Relaxed structures from a DFT study of interstitial H in amorphous In-Ga-Zn oxide (In:Ga:Zn = 5:1:6)

They can include metastable forms and reference structures, such as a clean host or a free molecule. Learned potentials proposed many of the starting structures, and made any amorphous part.

A periodic cell (Ga6In30O90Zn36), relaxed in r2SCAN:
162
Lattice="12.6607 0 0 0 12.6607 0 0 0 12.6607" pbc="T T T"
O 7.776 0.26 0.089
Zn 0.478 7.111 0.085
O 10.059 3.766 0.195
O 2.174 11.954 0.248
Zn 2.398 2.277 0.266
O 5.713 7.015 0.252
O 11.278 7.977 0.505
O 2.825 4.214 0.615
In 3.841 6.054 0.563
In 2.612 9.86 0.634
Zn 5.46 2.387 0.672
O 6.907 3.613 0.696
O 6.906 9.509 0.801
In 6.236 11.498 0.786
In 6.9 5.66 1.304
In 11.72 0.139 1.383
O 3.288 7.882 1.4
O 11.938 2.303 1.647
O 8.639 6.951 1.601
Zn 5.172 8.592 1.586
O 4.457 10.486 1.573
O 11.757 10.573 1.583
Zn 9.706 10.663 1.613
Zn 8.214 0.809 1.891
Ga 10.322 3.222 1.958
O 0.653 6.654 1.992
O 2.379 1.833 2.145
Zn 2.385 12.511 2.164
O 4.86 5.194 2.256
Zn 7.72 8.495 2.379
O 9.906 12.524 2.351
Zn 11.671 7.794 2.457
O 8.846 2.424 2.649
O 5.346 2.473 2.602
O 2.035 10.007 2.615
O 6.519 12.574 2.624
Zn 0.068 4.996 2.675
In 3.412 3.668 2.815
O 0.481 12.562 2.878
Zn 7.146 3.216 3.04
O 10.857 4.665 2.99
O 8.623 10.036 3.117
O 7.592 5.114 3.238
In 2.164 7.804 3.201
O 5.997 7.804 3.16
Zn 9.374 6.004 3.401
In 0.209 10.479 3.436
In 0.551 1.996 3.45
O 1.395 3.957 3.617
Zn 4.043 10.397 3.562
O 3.444 12.268 3.846
Zn 4.936 6.313 3.873
In 5.022 0.948 3.973
O 10.471 7.514 3.981
O 0.271 8.381 3.988
Zn 7.383 11.371 3.972
O 2.982 5.981 4.054
O 11.276 2.024 4.436
In 10.334 0.167 4.456
O 11.067 10.785 4.534
O 3.639 8.713 4.556
O 5.782 10.585 4.72
O 3.834 2.664 4.807
O 8.335 0.177 4.875
Zn 5.992 8.652 4.958
In 9.534 9.252 4.971
Zn 10.743 3.807 5.06
O 7.044 2.984 5.188
Zn 7.54 5.037 5.2
Ga 1.728 5.268 5.203
O 1.031 1.169 5.33
O 7.843 8.092 5.315
O 12.476 5.072 5.437
Zn 2.304 12.328 5.445
O 9.398 5.171 5.468
O 1.233 10.658 5.466
In 11.998 7.128 5.56
Zn 5.208 3.601 5.722
O 5.692 5.563 5.67
O 5.812 0.593 6.006
Ga 7.556 1.39 6
O 1.425 7.081 6.226
In 2.469 9.045 6.237
Zn 2.282 2.312 6.27
In 12.063 10.734 6.474
Zn 5.449 11.293 6.488
Zn 12.137 1.434 6.602
O 2.186 4.208 6.633
O 11.205 8.8 6.564
O 10.965 12.519 6.602
O 8.685 10.402 6.659
O 10.935 3.032 6.996
O 5.609 8.266 7.043
O 3.076 0.681 7.056
O 3.615 10.687 7.067
Zn 7.61 8.837 7.164
Zn 9.446 5.58 7.341
Ga 5.38 6.477 7.268
Zn 4.84 1.343 7.568
In 12.626 4.196 7.591
O 8.359 1.236 7.662
O 5.27 3.307 7.685
O 11.306 6.056 7.772
O 0.762 2.244 7.919
In 9.221 11.937 7.927
O 3.801 6.126 8.146
O 8.743 7.44 8.056
Zn 3.37 4.247 8.198
Zn 1.766 6.794 8.197
O 6.132 10.733 8.236
O 2.559 8.558 8.34
O 0.486 11.058 8.298
O 8.492 4.237 8.488
In 2.529 11.93 8.505
In 10.765 8.116 8.553
In 9.842 2.546 8.739
In 4.529 9.412 8.721
Ga 6.682 3.943 8.763
O 6.298 5.807 8.827
O 1.145 5.188 9.096
O 10.401 10.108 9.152
O 10.658 0.197 9.374
O 4.864 0.7 9.37
O 0.053 7.846 9.403
Ga 11.735 11.391 9.486
Zn 1.534 2.105 9.631
O 3.154 3.309 9.845
O 11.401 3.71 9.798
In 7.99 6.684 9.842
O 8.284 11.685 9.942
In 6.279 11.985 9.882
In 11.936 5.807 10.006
Zn 4.585 6.56 9.97
In 1.38 9.308 10.049
O 3.132 10.546 10.043
O 5.518 8.225 10.13
O 2.025 0.347 10.241
O 6.465 3.199 10.405
O 10.208 6.87 10.367
Zn 4.721 2.33 10.49
Zn 9.067 9.984 10.668
O 9.328 2.114 10.76
O 12.629 10.786 10.97
In 1.965 4.576 11.161
O 3.267 6.179 11.226
O 8.221 8.372 11.15
In 9.464 0.116 11.398
Zn 3.585 12.353 11.436
O 1.02 2.628 11.547
O 5.304 11.451 11.602
Zn 0.746 12.503 11.611
In 11.582 2.862 11.749
In 8.175 3.54 11.725
O 8.06 5.639 11.676
Zn 6.381 8.562 11.815
O 0.167 5.448 11.86
O 11.599 0.653 12.031
O 1.277 8.782 12.124
O 4.163 1.587 12.239
O 9.9 10.792 12.269
In 9.536 7.1 12.38
Zn 11.778 9.792 12.455

A periodic cell (Ga6HIn30O90Zn36, charge -1), relaxed in r2SCAN:
163
Lattice="12.6607 0 0 0 12.6607 0 0 0 12.6607" pbc="T T T"
O 10.047 3.821 0.101
Zn 0.398 7.015 0.129
O 7.299 0.64 0.229
Zn 2.562 2.224 0.206
O 2.169 11.937 0.248
O 5.622 7.038 0.317
O 2.826 4.189 0.545
In 3.763 6.059 0.59
O 11.22 7.829 0.56
In 2.498 9.847 0.63
Zn 5.856 2.026 0.65
O 6.898 3.683 0.661
In 6.175 11.518 0.845
O 6.796 9.524 0.903
In 11.643 0.106 1.302
In 6.8 5.64 1.338
O 3.2 7.912 1.403
O 11.66 10.534 1.47
O 11.894 2.3 1.581
O 8.556 6.92 1.564
O 4.356 10.527 1.586
Zn 5.077 8.62 1.654
Zn 9.659 10.687 1.79
Ga 10.278 3.226 1.85
Zn 8.15 0.782 2.025
O 0.652 6.622 2.029
O 2.375 1.764 2.084
Zn 2.354 12.446 2.199
O 4.775 5.186 2.281
Zn 7.662 8.471 2.36
O 9.899 12.575 2.414
Zn 11.623 7.742 2.482
O 5.413 2.405 2.554
O 8.821 2.473 2.599
O 1.931 10.057 2.609
In 3.49 3.531 2.733
O 6.526 12.457 2.757
O 0.387 12.55 2.836
O 10.818 4.645 2.901
Zn 0.071 5.029 2.907
Zn 7.189 3.29 3.21
Zn 9.379 5.951 3.207
In 2.092 7.85 3.231
O 5.929 7.805 3.211
O 8.578 9.947 3.212
O 7.51 5.211 3.317
In 0.553 1.999 3.36
In 0.102 10.474 3.44
O 1.52 3.9 3.595
Zn 4.033 10.458 3.591
Zn 4.866 6.281 3.889
O 3.441 12.312 3.899
In 5.1 0.951 4.019
O 10.365 7.481 3.954
O 0.181 8.383 3.99
O 2.937 6.102 4.137
Zn 7.409 11.3 4.152
In 10.382 0.174 4.479
O 11.326 2.056 4.458
O 3.552 8.801 4.57
O 11.017 10.758 4.575
O 8.378 0.194 4.832
O 3.956 2.732 4.812
O 5.746 10.541 4.778
Zn 10.674 3.828 4.932
Zn 5.828 8.625 5.011
In 9.472 9.159 5.031
O 7.029 2.793 5.13
O 12.478 5.159 5.074
Zn 7.663 6.064 5.138
Ga 1.717 5.285 5.211
O 1.09 1.22 5.262
O 9.383 5.206 5.443
O 7.718 7.985 5.437
O 1.155 10.656 5.507
Zn 2.257 12.313 5.482
In 11.913 7.079 5.588
Zn 5.419 3.69 5.668
O 5.712 5.649 5.655
Ga 7.569 1.302 6.022
O 5.827 0.498 6.057
Zn 2.424 2.344 6.081
O 1.36 7.088 6.27
In 2.408 9.065 6.28
O 8.51 10.506 6.449
Zn 12.183 1.483 6.496
O 11.084 8.709 6.529
Zn 5.397 11.272 6.532
In 11.985 10.684 6.578
O 11.005 12.581 6.566
O 2.048 4.178 6.663
O 10.896 3.129 6.989
O 5.434 8.281 7.043
O 3.097 0.739 7.05
O 3.606 10.684 7.136
Zn 9.685 5.029 7.307
Ga 5.329 6.481 7.264
Zn 7.402 9.101 7.283
Zn 4.88 1.363 7.563
O 5.277 3.319 7.631
O 8.354 1.135 7.681
In 12.651 4.086 7.745
O 11.352 5.958 7.725
In 9.256 11.882 7.862
O 0.674 2.13 7.986
Zn 3.407 4.177 8.139
O 3.776 6.072 8.169
Zn 1.754 6.769 8.197
O 8.6 7.968 8.27
O 6.165 10.603 8.255
O 0.641 11.208 8.288
O 2.507 8.543 8.379
O 8.508 4.059 8.47
O 10.742 10.426 8.497
In 2.629 11.989 8.544
In 10.639 8.261 8.617
Ga 6.695 3.948 8.726
O 6.344 5.811 8.724
In 9.894 2.394 8.772
In 4.477 9.365 8.794
O 1.135 5.214 9.159
O 4.967 0.623 9.34
O 10.652 0.355 9.37
O 12.598 7.916 9.37
Ga 11.85 11.634 9.403
Zn 1.585 2.065 9.624
O 3.178 3.283 9.813
O 11.406 3.683 9.803
In 7.826 6.914 9.837
In 6.382 11.901 9.883
In 11.881 5.853 9.969
Zn 4.566 6.499 9.983
In 1.284 9.385 10.015
O 8.406 11.562 9.958
O 5.588 8.127 10.121
O 3.13 10.499 10.101
O 2.155 0.361 10.295
O 10.111 6.833 10.289
O 6.368 3.291 10.377
Zn 4.738 2.264 10.501
O 9.095 2.119 10.711
O 12.618 10.935 10.923
H 10.672 9.378 11.016
In 1.979 4.562 11.143
Zn 9.136 10.023 11.109
O 3.219 6.222 11.235
O 8.159 8.419 11.34
In 9.407 0.249 11.385
O 1.094 2.59 11.544
Zn 3.669 12.275 11.49
O 7.958 5.708 11.573
O 5.383 11.292 11.574
Zn 0.789 12.586 11.623
In 8.103 3.639 11.663
In 11.712 2.984 11.817
O 0.112 5.374 11.825
Zn 6.304 8.581 11.897
O 11.585 0.727 11.982
O 1.099 8.785 12.12
O 4.274 1.481 12.24
In 9.492 7.026 12.341
Zn 11.781 9.644 12.363
O 9.361 11.252 12.603

A periodic cell (Ga6HIn30O90Zn36, charge -1), relaxed in HSE06:
163
Lattice="12.6607 0 0 0 12.6607 0 0 0 12.6607" pbc="T T T"
O 10.052 3.728 0.093
Zn 0.388 7.022 0.124
Zn 2.556 2.253 0.226
O 2.187 11.922 0.244
O 7.208 0.624 0.285
O 5.626 6.998 0.334
O 11.204 7.836 0.545
O 6.885 3.704 0.635
O 2.803 4.208 0.572
In 3.761 6.051 0.616
In 2.501 9.844 0.641
Zn 5.84 2.04 0.683
O 6.773 9.517 0.891
In 6.143 11.507 0.856
In 11.636 0.115 1.316
In 6.785 5.618 1.382
O 3.197 7.904 1.409
O 8.542 6.902 1.547
O 11.654 10.553 1.457
O 11.903 2.276 1.605
O 4.349 10.508 1.599
Zn 5.073 8.602 1.665
Zn 9.655 10.71 1.774
Ga 10.285 3.195 1.856
Zn 8.127 0.77 2.021
O 0.639 6.631 2.024
O 2.382 1.765 2.101
Zn 2.352 12.444 2.199
O 4.757 5.175 2.308
Zn 7.656 8.464 2.342
O 9.896 12.584 2.418
Zn 11.616 7.744 2.464
O 5.419 2.414 2.593
O 8.81 2.463 2.585
O 1.909 10.052 2.596
In 3.484 3.522 2.764
O 6.492 12.442 2.784
O 0.39 12.548 2.829
O 10.824 4.631 2.876
Zn 0.085 5.024 2.892
Zn 9.39 5.937 3.202
O 5.924 7.796 3.224
In 2.078 7.859 3.224
O 8.577 9.94 3.198
Zn 7.212 3.279 3.265
O 7.519 5.205 3.327
In 0.556 1.986 3.372
In 0.095 10.483 3.428
O 1.513 3.882 3.606
Zn 4.042 10.455 3.61
Zn 4.828 6.29 3.907
O 10.359 7.488 3.939
O 3.441 12.308 3.907
In 5.087 0.945 4.026
O 0.171 8.399 3.965
O 2.897 6.113 4.135
Zn 7.405 11.298 4.147
In 10.371 0.176 4.481
O 11.325 2.043 4.459
O 3.524 8.799 4.565
O 11.015 10.764 4.561
O 8.377 0.193 4.837
O 3.959 2.731 4.827
O 5.75 10.53 4.797
Zn 10.705 3.836 4.921
O 12.471 5.196 5.034
Zn 5.865 8.623 5.018
In 9.469 9.158 5.018
Zn 7.66 6.052 5.147
O 7.054 2.814 5.181
Ga 1.698 5.293 5.223
O 1.09 1.216 5.269
O 9.392 5.199 5.429
O 7.741 7.977 5.443
In 11.926 7.108 5.54
O 1.147 10.643 5.499
Zn 2.253 12.309 5.49
Zn 5.422 3.689 5.691
O 5.697 5.662 5.664
Ga 7.57 1.295 6.027
O 5.824 0.512 6.059
Zn 2.418 2.345 6.088
O 1.343 7.104 6.263
In 2.405 9.07 6.275
O 8.52 10.496 6.443
Zn 12.185 1.473 6.511
O 11.089 8.702 6.51
In 11.979 10.68 6.55
Zn 5.394 11.28 6.539
O 11.004 12.568 6.558
O 2.028 4.184 6.669
O 10.912 3.118 7.004
O 5.453 8.29 7.047
O 3.097 0.74 7.074
O 3.593 10.692 7.122
Zn 9.713 5 7.285
Ga 5.341 6.495 7.28
Zn 7.415 9.098 7.293
Zn 4.879 1.368 7.583
O 5.27 3.335 7.649
O 8.383 1.111 7.668
O 11.368 5.927 7.749
In 12.648 4.064 7.793
In 9.263 11.865 7.845
O 0.679 2.127 8.006
Zn 3.392 4.207 8.154
O 3.792 6.089 8.188
Zn 1.695 6.794 8.193
O 0.637 11.233 8.236
O 8.63 7.994 8.29
O 6.15 10.621 8.27
O 8.509 4.038 8.438
O 2.514 8.545 8.36
O 10.753 10.419 8.468
In 2.607 11.975 8.535
In 10.668 8.262 8.6
Ga 6.701 3.972 8.721
O 6.4 5.834 8.691
In 9.872 2.392 8.769
In 4.473 9.38 8.779
O 1.131 5.216 9.17
O 12.627 7.917 9.346
O 10.679 0.343 9.369
O 5.027 0.663 9.364
Ga 11.868 11.614 9.363
Zn 1.619 2.071 9.636
O 3.178 3.312 9.831
O 11.388 3.671 9.815
In 7.883 6.889 9.817
O 8.409 11.56 9.93
In 6.388 11.905 9.9
In 11.872 5.844 9.968
Zn 4.5 6.55 9.998
In 1.305 9.367 10.021
O 5.536 8.146 10.126
O 3.116 10.495 10.064
O 2.165 0.355 10.283
O 10.15 6.878 10.287
O 6.382 3.336 10.375
Zn 4.759 2.303 10.511
O 9.059 2.078 10.692
O 12.633 10.918 10.88
H 10.662 9.4 11.003
Zn 9.1 10.025 11.108
In 1.968 4.574 11.159
In 9.515 0.222 11.3
O 3.195 6.223 11.278
O 8.148 8.4 11.325
O 1.094 2.613 11.548
O 8.044 5.681 11.52
Zn 3.683 12.329 11.493
O 5.369 11.316 11.573
Zn 0.81 12.544 11.612
In 8.108 3.617 11.664
In 11.723 2.967 11.807
O 0.101 5.385 11.814
Zn 6.297 8.533 11.894
O 11.623 0.714 11.994
O 1.112 8.796 12.118
O 4.259 1.524 12.242
In 9.484 7.04 12.332
Zn 11.786 9.65 12.355
O 9.356 11.288 12.576

A periodic cell (Ga6In30O90Zn36), relaxed in r2SCAN:
162
Lattice="12.6607 0 0 0 12.6607 0 0 0 12.6607" pbc="T T T"
O 7.737 0.268 0.118
Zn 0.444 7.119 0.056
Zn 2.408 2.285 0.241
O 10.064 3.827 0.153
O 2.163 11.964 0.245
O 5.687 7.017 0.269
O 11.245 7.978 0.48
O 6.912 3.636 0.649
O 2.781 4.226 0.599
In 3.803 6.06 0.553
In 2.583 9.869 0.621
Zn 5.504 2.37 0.683
O 6.874 9.513 0.806
In 6.208 11.507 0.786
In 6.859 5.636 1.309
In 11.7 0.122 1.371
O 3.26 7.896 1.39
O 11.911 2.287 1.64
O 8.623 6.934 1.558
Zn 5.142 8.598 1.592
O 4.43 10.498 1.564
O 11.729 10.557 1.585
Zn 9.681 10.654 1.629
Zn 8.169 0.839 1.927
Ga 10.306 3.228 1.889
O 0.629 6.684 1.968
O 2.363 1.839 2.123
O 4.82 5.199 2.245
Zn 2.394 12.525 2.17
Zn 7.694 8.48 2.333
O 9.879 12.528 2.339
Zn 11.649 7.827 2.438
O 5.379 2.504 2.599
O 8.84 2.47 2.626
Zn 0.114 5.001 2.625
O 2.018 10.029 2.611
O 6.508 12.563 2.639
In 3.433 3.633 2.804
O 10.891 4.647 2.94
O 0.468 12.565 2.864
O 8.607 9.987 3.133
Zn 7.207 3.303 3.232
Zn 9.433 5.957 3.226
In 2.134 7.833 3.193
O 5.975 7.808 3.171
O 7.561 5.215 3.279
In 0.537 2.006 3.42
In 0.191 10.488 3.436
O 1.408 3.96 3.599
Zn 4.028 10.446 3.555
O 3.476 12.327 3.85
Zn 4.888 6.305 3.856
O 10.42 7.51 3.949
In 5.092 1.01 4.022
O 0.233 8.387 3.981
Zn 7.362 11.333 3.969
O 2.943 6.031 4.058
In 10.325 0.147 4.443
O 11.28 2.012 4.496
O 11.051 10.776 4.532
O 3.613 8.752 4.554
O 5.762 10.564 4.722
O 3.895 2.739 4.832
O 8.336 0.116 4.858
Zn 10.689 3.83 4.964
Zn 5.844 8.645 4.975
In 9.494 9.22 4.988
O 6.959 2.74 5.106
Zn 7.659 6.099 5.1
Ga 1.704 5.28 5.187
O 1.054 1.205 5.289
O 12.454 5.066 5.401
O 9.361 5.209 5.418
O 7.752 8.028 5.354
Zn 2.302 12.349 5.428
In 11.943 7.108 5.548
O 1.229 10.674 5.464
O 5.728 5.653 5.642
Zn 5.372 3.696 5.677
Ga 7.541 1.273 6.021
O 5.791 0.495 6.065
Zn 2.339 2.339 6.18
O 1.381 7.089 6.221
In 2.443 9.047 6.244
Zn 12.108 1.476 6.517
O 11.16 8.799 6.532
In 12.054 10.728 6.468
Zn 5.411 11.254 6.5
O 2.136 4.211 6.629
O 8.617 10.417 6.57
O 10.964 12.523 6.594
O 3.045 0.702 7.049
O 10.833 3.142 7.001
O 5.502 8.274 7.026
O 3.6 10.68 7.104
Zn 9.608 5.086 7.296
Ga 5.343 6.477 7.264
Zn 7.458 8.993 7.268
Zn 4.817 1.362 7.547
O 5.268 3.312 7.643
In 12.633 4.188 7.56
O 8.354 1.162 7.672
O 11.257 6.041 7.747
O 0.674 2.224 7.898
In 9.226 11.881 7.91
O 3.776 6.103 8.146
O 8.629 7.691 8.123
Zn 3.382 4.214 8.158
Zn 1.749 6.778 8.181
O 6.162 10.628 8.235
O 2.516 8.545 8.342
O 0.479 11.068 8.293
In 10.677 8.106 8.512
In 2.526 11.949 8.508
O 8.497 4.125 8.557
Ga 6.672 3.919 8.746
In 9.878 2.409 8.777
O 6.294 5.784 8.784
In 4.476 9.387 8.756
O 1.113 5.189 9.084
O 10.386 10.164 9.091
O 4.839 0.656 9.339
O 10.642 0.241 9.355
O 12.637 7.865 9.373
Ga 11.726 11.435 9.468
Zn 1.489 2.101 9.595
O 3.127 3.285 9.808
O 11.387 3.685 9.785
In 7.961 6.723 9.792
O 8.275 11.684 9.939
In 6.267 11.954 9.853
In 11.902 5.803 9.974
Zn 4.589 6.519 9.965
In 1.317 9.315 10.024
O 3.094 10.535 10.05
O 5.515 8.191 10.124
O 2.014 0.358 10.239
O 10.17 6.851 10.325
O 6.428 3.172 10.382
Zn 4.691 2.3 10.473
Zn 9.065 9.98 10.644
O 9.32 2.094 10.808
O 12.59 10.807 10.959
In 1.943 4.571 11.135
O 3.255 6.167 11.209
O 8.216 8.389 11.168
In 9.418 0.105 11.437
Zn 3.579 12.354 11.44
O 1.007 2.623 11.531
O 8.015 5.659 11.613
O 5.296 11.441 11.584
Zn 0.736 12.511 11.609
In 11.568 2.855 11.729
In 8.156 3.574 11.668
O 0.148 5.46 11.828
Zn 6.376 8.539 11.82
O 11.58 0.647 12.025
O 1.238 8.799 12.108
O 4.178 1.586 12.243
In 9.517 7.079 12.335
O 9.872 10.793 12.271
Zn 11.748 9.795 12.443

A periodic cell (Ga6HIn30O90Zn36, charge +1), relaxed in r2SCAN:
163
Lattice="12.6607 0 0 0 12.6607 0 0 0 12.6607" pbc="T T T"
O 7.738 0.282 0.095
Zn 0.429 7.104 0.105
Zn 2.421 2.281 0.236
O 10.08 3.836 0.179
O 5.67 7.041 0.275
O 2.175 11.942 0.26
O 11.227 7.968 0.546
O 6.909 3.651 0.626
O 2.799 4.22 0.599
In 3.792 6.062 0.561
Zn 5.53 2.353 0.683
In 2.575 9.852 0.652
O 6.876 9.528 0.841
In 6.208 11.517 0.793
In 6.825 5.633 1.295
In 11.714 0.122 1.37
O 3.252 7.879 1.424
O 8.588 6.962 1.505
O 11.944 2.286 1.633
Zn 5.133 8.592 1.626
O 4.43 10.486 1.578
Zn 9.712 10.647 1.637
O 11.758 10.559 1.597
Zn 8.192 0.812 1.905
Ga 10.331 3.183 1.91
O 0.608 6.652 2.012
O 2.382 1.837 2.122
Zn 2.418 12.53 2.163
O 4.825 5.201 2.26
Zn 7.689 8.5 2.344
O 9.896 12.515 2.346
Zn 11.639 7.783 2.501
O 8.837 2.444 2.603
O 5.406 2.49 2.605
O 2.027 9.984 2.649
O 6.528 12.549 2.645
Zn 0.103 4.966 2.667
In 3.446 3.615 2.806
Zn 9.465 5.95 2.948
O 0.495 12.554 2.858
O 10.871 4.609 3.002
O 8.646 9.965 3.15
Zn 7.22 3.267 3.226
O 7.645 5.182 3.235
In 2.11 7.822 3.22
O 5.996 7.772 3.188
In 0.549 1.975 3.433
In 0.205 10.495 3.445
O 1.409 3.925 3.625
Zn 4.03 10.427 3.57
O 3.478 12.305 3.849
Zn 4.807 6.333 3.858
In 5.087 0.984 4.014
O 0.195 8.386 3.998
Zn 7.382 11.321 3.97
O 2.899 6.011 4.052
O 10.397 7.364 4.056
O 11.272 2 4.42
In 10.342 0.14 4.453
O 11.071 10.761 4.546
O 3.646 8.714 4.569
O 5.783 10.555 4.735
O 3.898 2.714 4.83
O 8.359 0.072 4.899
Zn 7.528 6.128 4.931
Zn 5.843 8.642 4.983
In 9.536 9.21 4.994
O 7.03 2.784 5.133
Zn 10.781 3.797 5.054
Ga 1.703 5.211 5.191
H 9.802 6.058 5.225
O 1.044 1.173 5.315
O 7.782 7.999 5.333
O 12.453 5.085 5.421
Zn 2.316 12.332 5.436
O 1.265 10.643 5.477
O 9.331 5.271 5.568
O 5.691 5.633 5.61
In 12.068 7.151 5.639
Zn 5.382 3.656 5.671
O 5.811 0.498 6.049
Ga 7.562 1.278 6.017
Zn 2.328 2.308 6.222
O 1.452 7.099 6.249
In 2.506 9.045 6.282
In 12.095 10.726 6.482
Zn 5.463 11.249 6.523
Zn 12.153 1.419 6.587
O 2.132 4.184 6.648
O 11.178 8.808 6.565
O 8.655 10.336 6.627
O 10.979 12.495 6.605
O 3.067 0.669 7.049
O 10.922 3.036 6.954
O 5.56 8.238 7.043
O 3.652 10.663 7.131
Ga 5.337 6.438 7.248
Zn 7.516 8.877 7.223
Zn 4.833 1.344 7.545
O 5.267 3.292 7.637
In 12.61 4.154 7.637
Zn 9.414 5.506 7.552
O 8.367 1.146 7.673
O 11.274 6.077 7.742
O 0.735 2.203 7.938
In 9.24 11.87 7.916
O 3.779 6.076 8.144
O 8.673 7.46 8.072
Zn 3.389 4.183 8.164
Zn 1.779 6.773 8.209
O 6.192 10.624 8.266
O 0.512 11.058 8.31
O 2.588 8.525 8.384
O 8.489 4.09 8.46
In 2.571 11.931 8.532
In 10.711 8.136 8.558
In 9.869 2.442 8.723
Ga 6.683 3.89 8.735
O 6.289 5.745 8.759
In 4.54 9.371 8.784
O 1.123 5.192 9.106
O 10.396 10.161 9.118
O 4.847 0.648 9.343
O 10.666 0.235 9.356
O 0.028 7.871 9.368
Ga 11.753 11.436 9.479
Zn 1.543 2.08 9.632
O 11.394 3.73 9.74
O 3.161 3.295 9.84
In 7.765 6.862 9.848
O 8.3 11.711 9.947
In 6.294 11.973 9.868
In 11.925 5.842 9.997
Zn 4.563 6.495 9.954
O 5.651 8.1 10.101
In 1.358 9.309 10.054
O 3.144 10.507 10.08
O 2.052 0.332 10.266
O 10.193 6.91 10.321
O 6.465 3.147 10.374
Zn 4.719 2.289 10.489
Zn 9.097 10.033 10.686
O 9.379 2.139 10.792
O 12.614 10.797 10.969
In 1.948 4.575 11.144
O 3.24 6.2 11.218
O 8.22 8.453 11.19
In 9.448 0.141 11.429
O 1.012 2.629 11.53
Zn 3.603 12.32 11.463
O 8.016 5.691 11.586
O 5.324 11.393 11.584
Zn 0.75 12.505 11.621
In 11.564 2.872 11.7
In 8.18 3.597 11.663
O 0.148 5.458 11.848
Zn 6.37 8.588 11.864
O 11.599 0.658 12.024
O 1.214 8.789 12.147
O 4.198 1.561 12.255
In 9.529 7.099 12.301
O 9.908 10.822 12.295
Zn 11.791 9.781 12.47

A periodic cell (Ga6HIn30O90Zn36, charge +1), relaxed in HSE06:
163
Lattice="12.6607 0 0 0 12.6607 0 0 0 12.6607" pbc="T T T"
O 7.774 0.21 0.085
O 10.094 3.775 0.14
Zn 2.428 2.287 0.244
Zn 0.422 7.096 0.16
O 5.672 7.002 0.294
O 2.185 11.924 0.266
O 11.205 7.966 0.541
O 6.889 3.706 0.577
O 2.837 4.211 0.592
In 3.789 6.057 0.574
Zn 5.514 2.407 0.711
In 2.572 9.844 0.671
O 6.854 9.504 0.832
In 6.211 11.488 0.783
In 11.704 0.12 1.375
In 6.786 5.62 1.37
O 3.243 7.862 1.442
O 8.56 6.931 1.472
Zn 5.125 8.573 1.638
O 4.428 10.463 1.575
O 11.763 10.565 1.594
Zn 9.719 10.656 1.627
O 11.924 2.243 1.663
Zn 8.192 0.783 1.886
Ga 10.329 3.17 1.882
O 2.391 1.832 2.126
O 0.583 6.661 2.066
Zn 2.407 12.528 2.17
O 4.788 5.193 2.291
Zn 7.688 8.485 2.328
O 9.903 12.509 2.36
O 8.814 2.437 2.535
Zn 11.627 7.816 2.497
O 5.423 2.5 2.635
O 6.506 12.54 2.618
O 2.02 9.99 2.651
In 3.428 3.604 2.822
Zn 0.042 5.051 2.924
Zn 9.447 5.961 2.943
O 0.488 12.559 2.854
O 10.8 4.585 2.982
O 8.635 9.962 3.132
In 2.092 7.832 3.229
O 5.992 7.757 3.197
Zn 7.261 3.254 3.281
O 7.633 5.182 3.265
In 0.54 1.979 3.427
In 0.205 10.517 3.443
Zn 4.024 10.43 3.571
O 1.445 3.891 3.654
Zn 4.775 6.335 3.882
Zn 7.371 11.326 3.949
O 3.478 12.31 3.859
In 5.076 0.978 4.002
O 10.368 7.409 4.024
O 0.188 8.435 3.992
O 2.869 6.043 4.094
In 10.336 0.144 4.459
O 11.273 1.994 4.454
O 11.068 10.773 4.543
O 3.628 8.721 4.576
O 5.782 10.56 4.735
O 3.915 2.724 4.845
O 8.353 0.081 4.874
Zn 7.528 6.131 4.96
Zn 5.85 8.652 4.98
In 9.528 9.233 4.975
Zn 10.782 3.816 5.054
O 12.434 5.242 5.097
O 7.08 2.808 5.182
Ga 1.68 5.242 5.224
H 9.816 6.087 5.214
O 1.051 1.18 5.306
O 7.792 8.01 5.325
O 1.254 10.645 5.484
Zn 2.316 12.332 5.455
O 9.35 5.305 5.564
O 5.684 5.643 5.615
In 12.073 7.212 5.603
Zn 5.413 3.653 5.687
O 5.805 0.518 6.032
Ga 7.564 1.264 6.015
Zn 2.353 2.32 6.161
O 1.429 7.117 6.262
In 2.502 9.053 6.285
In 12.089 10.732 6.472
Zn 5.45 11.261 6.518
Zn 12.163 1.415 6.577
O 11.174 8.818 6.56
O 8.663 10.336 6.627
O 10.977 12.489 6.602
O 1.994 4.168 6.679
O 10.95 3.068 6.963
O 5.581 8.24 7.044
O 3.051 0.687 7.076
O 3.63 10.681 7.113
Ga 5.321 6.446 7.246
Zn 7.555 8.841 7.201
Zn 9.469 5.489 7.549
Zn 4.825 1.347 7.553
O 5.247 3.305 7.643
O 8.394 1.122 7.652
O 11.34 6.037 7.733
In 12.603 4.062 7.818
In 9.252 11.854 7.922
O 0.689 2.125 8.017
O 3.765 6.071 8.129
O 8.717 7.438 8.076
Zn 3.339 4.196 8.17
Zn 1.723 6.799 8.216
O 6.157 10.649 8.272
O 0.504 11.068 8.29
O 8.481 4.071 8.398
O 2.62 8.526 8.37
In 10.755 8.123 8.544
In 2.546 11.916 8.525
In 9.833 2.44 8.701
Ga 6.679 3.907 8.717
O 6.293 5.756 8.731
In 4.544 9.38 8.769
O 10.408 10.132 9.108
O 1.142 5.188 9.155
O 0.094 7.868 9.318
O 10.659 0.194 9.366
O 4.902 0.681 9.354
Ga 11.757 11.404 9.472
Zn 1.595 2.052 9.665
O 11.376 3.749 9.746
In 7.745 6.877 9.812
O 3.163 3.301 9.852
Zn 4.531 6.505 9.94
O 8.292 11.692 9.932
In 6.293 11.969 9.874
In 11.956 5.872 10.032
O 5.639 8.092 10.089
In 1.393 9.29 10.073
O 3.148 10.494 10.052
O 2.074 0.299 10.278
O 10.288 7 10.336
O 6.485 3.179 10.359
Zn 4.745 2.312 10.492
Zn 9.101 10.018 10.672
O 9.364 2.122 10.759
O 12.629 10.764 10.951
In 1.959 4.574 11.173
O 3.253 6.186 11.238
O 8.209 8.437 11.167
In 9.453 0.123 11.399
O 1.006 2.636 11.54
O 8.113 5.68 11.471
Zn 3.616 12.349 11.482
In 8.189 3.606 11.645
O 5.324 11.416 11.588
Zn 0.76 12.46 11.621
In 11.565 2.832 11.669
O 0.179 5.479 11.853
Zn 6.37 8.533 11.866
O 11.607 0.638 12.027
O 1.24 8.775 12.155
O 4.213 1.589 12.259
In 9.517 7.102 12.276
O 9.921 10.808 12.274
Zn 11.778 9.776 12.465
